Relaxed structures: V10Ge7

The amount of Al in V10Ge7 was varied, by putting it in place of one Ge atom (6-fold site) in cells of 34 and 17 atoms. In each cell the atoms and the lattice relaxed.

V10Ge7 (P-31m), relaxed in HISS:
{"group": "P-31m", "cell": {"a": 7.293, "c": 4.94}, "sites": [["Ge", "1a", 0, 0, 0], ["Ge", "6k", 0, 0.3912, 0.7592], ["V", "2c", "1/3", "2/3", 0], ["V", "2d", "1/3", "2/3", 0.5], ["V", "6k", 0, 0.2607, 0.2817]]}

Al substituting for Ge (6-fold site) in V10Ge7 (P-31m), 7.14% Al, relaxed in r2SCAN:
{"group": "P-31m", "cell": {"a": 7.349, "c": 10.047}, "sites": [["Al", "1a", 0, 0, 0], ["Ge", "1b", 0, 0, 0.5], ["Ge", "6k", 0, 0.385, 0.8793], ["Ge", "6k", 0, 0.3911, 0.3777], ["V", "2c", "1/3", "2/3", 0], ["V", "2d", "1/3", "2/3", 0.5], ["V", "4h", "1/3", "2/3", 0.2491], ["V", "6k", 0, 0.2634, 0.6368], ["V", "6k", 0, 0.2681, 0.1387]]}

Al substituting for Ge (6-fold site) in V10Ge7 (P-31m), 7.14% Al, relaxed in PBEsol:
{"group": "P-31m", "cell": {"a": 7.311, "c": 9.989}, "sites": [["Al", "1a", 0, 0, 0], ["Ge", "1b", 0, 0, 0.5], ["Ge", "6k", 0, 0.3852, 0.8792], ["Ge", "6k", 0, 0.3907, 0.3779], ["V", "2c", "1/3", "2/3", 0], ["V", "2d", "1/3", "2/3", 0.5], ["V", "4h", "1/3", "2/3", 0.2491], ["V", "6k", 0, 0.2639, 0.6366], ["V", "6k", 0, 0.2686, 0.1383]]}

Al substituting for Ge (6-fold site) in V10Ge7 (P-31m), 7.14% Al, relaxed in r2SCAN+SOC:
{"group": "P-31m", "cell": {"a": 7.35, "c": 10.046}, "sites": [["Al", "1a", 0, 0, 0], ["Ge", "1b", 0, 0, 0.5], ["Ge", "6k", 0, 0.3849, 0.8792], ["Ge", "6k", 0, 0.3911, 0.3777], ["V", "2c", "1/3", "2/3", 0], ["V", "2d", "1/3", "2/3", 0.5], ["V", "4h", "1/3", "2/3", 0.2491], ["V", "6k", 0, 0.2635, 0.6369], ["V", "6k", 0, 0.2682, 0.1387]]}

Al substituting for Ge (6-fold site) in V10Ge7 (P-31m), 7.14% Al, relaxed in HSE06:
{"group": "P-31m", "cell": {"a": 7.318, "c": 9.968}, "sites": [["Al", "1a", 0, 0, 0], ["Ge", "1b", 0, 0, 0.5], ["Ge", "6k", 0, 0.386, 0.8802], ["Ge", "6k", 0, 0.3921, 0.3789], ["V", "2c", "1/3", "2/3", 0], ["V", "2d", "1/3", "2/3", 0.5], ["V", "4h", "1/3", "2/3", 0.2493], ["V", "6k", 0, 0.2609, 0.6396], ["V", "6k", 0, 0.2655, 0.1414]]}

Al substituting for Ge (6-fold site) in V10Ge7 (P-31m), 7.14% Al, relaxed in HISS:
{"group": "P-31m", "cell": {"a": 7.289, "c": 9.9}, "sites": [["Al", "1a", 0, 0, 0], ["Ge", "1b", 0, 0, 0.5], ["Ge", "6k", 0, 0.3867, 0.8811], ["Ge", "6k", 0, 0.3926, 0.3801], ["V", "2c", "1/3", "2/3", 0], ["V", "2d", "1/3", "2/3", 0.5], ["V", "4h", "1/3", "2/3", 0.2496], ["V", "6k", 0, 0.2597, 0.6417], ["V", "6k", 0, 0.2636, 0.1434]]}

Al substituting for Ge (6-fold site) in V10Ge7 (P-31m), 14.3% Al, relaxed in r2SCAN:
{"group": "P-31m", "cell": {"a": 7.342, "c": 5.029}, "sites": [["Al", "1a", 0, 0, 0], ["Ge", "6k", 0, 0.3858, 0.2411], ["V", "2c", "1/3", "2/3", 0], ["V", "2d", "1/3", "2/3", 0.5], ["V", "6k", 0, 0.2675, 0.7225]]}

Al substituting for Ge (6-fold site) in V10Ge7 (P-31m), 14.3% Al, relaxed in PBEsol:
{"group": "P-31m", "cell": {"a": 7.305, "c": 5.0}, "sites": [["Al", "1a", 0, 0, 0], ["Ge", "6k", 0, 0.3859, 0.241], ["V", "2c", "1/3", "2/3", 0], ["V", "2d", "1/3", "2/3", 0.5], ["V", "6k", 0, 0.268, 0.7232]]}

Al substituting for Ge (6-fold site) in V10Ge7 (P-31m), 14.3% Al, relaxed in r2SCAN+SOC:
{"group": "P-31m", "cell": {"a": 7.343, "c": 5.029}, "sites": [["Al", "1a", 0, 0, 0], ["Ge", "6k", 0, 0.3858, 0.2411], ["V", "2c", "1/3", "2/3", 0], ["V", "2d", "1/3", "2/3", 0.5], ["V", "6k", 0, 0.2675, 0.7225]]}

Al substituting for Ge (6-fold site) in V10Ge7 (P-31m), 14.3% Al, relaxed in HSE06:
{"group": "P-31m", "cell": {"a": 7.311, "c": 4.992}, "sites": [["Al", "1a", 0, 0, 0], ["Ge", "6k", 0, 0.3873, 0.2387], ["V", "2c", "1/3", "2/3", 0], ["V", "2d", "1/3", "2/3", 0.5], ["V", "6k", 0, 0.2644, 0.7158]]}

Al substituting for Ge (6-fold site) in V10Ge7 (P-31m), 14.3% Al, relaxed in HISS:
{"group": "P-31m", "cell": {"a": 7.285, "c": 4.967}, "sites": [["Al", "1a", 0, 0, 0], ["Ge", "6k", 0, 0.3884, 0.2357], ["V", "2c", "1/3", "2/3", 0], ["V", "2d", "1/3", "2/3", 0.5], ["V", "6k", 0, 0.262, 0.7088]]}
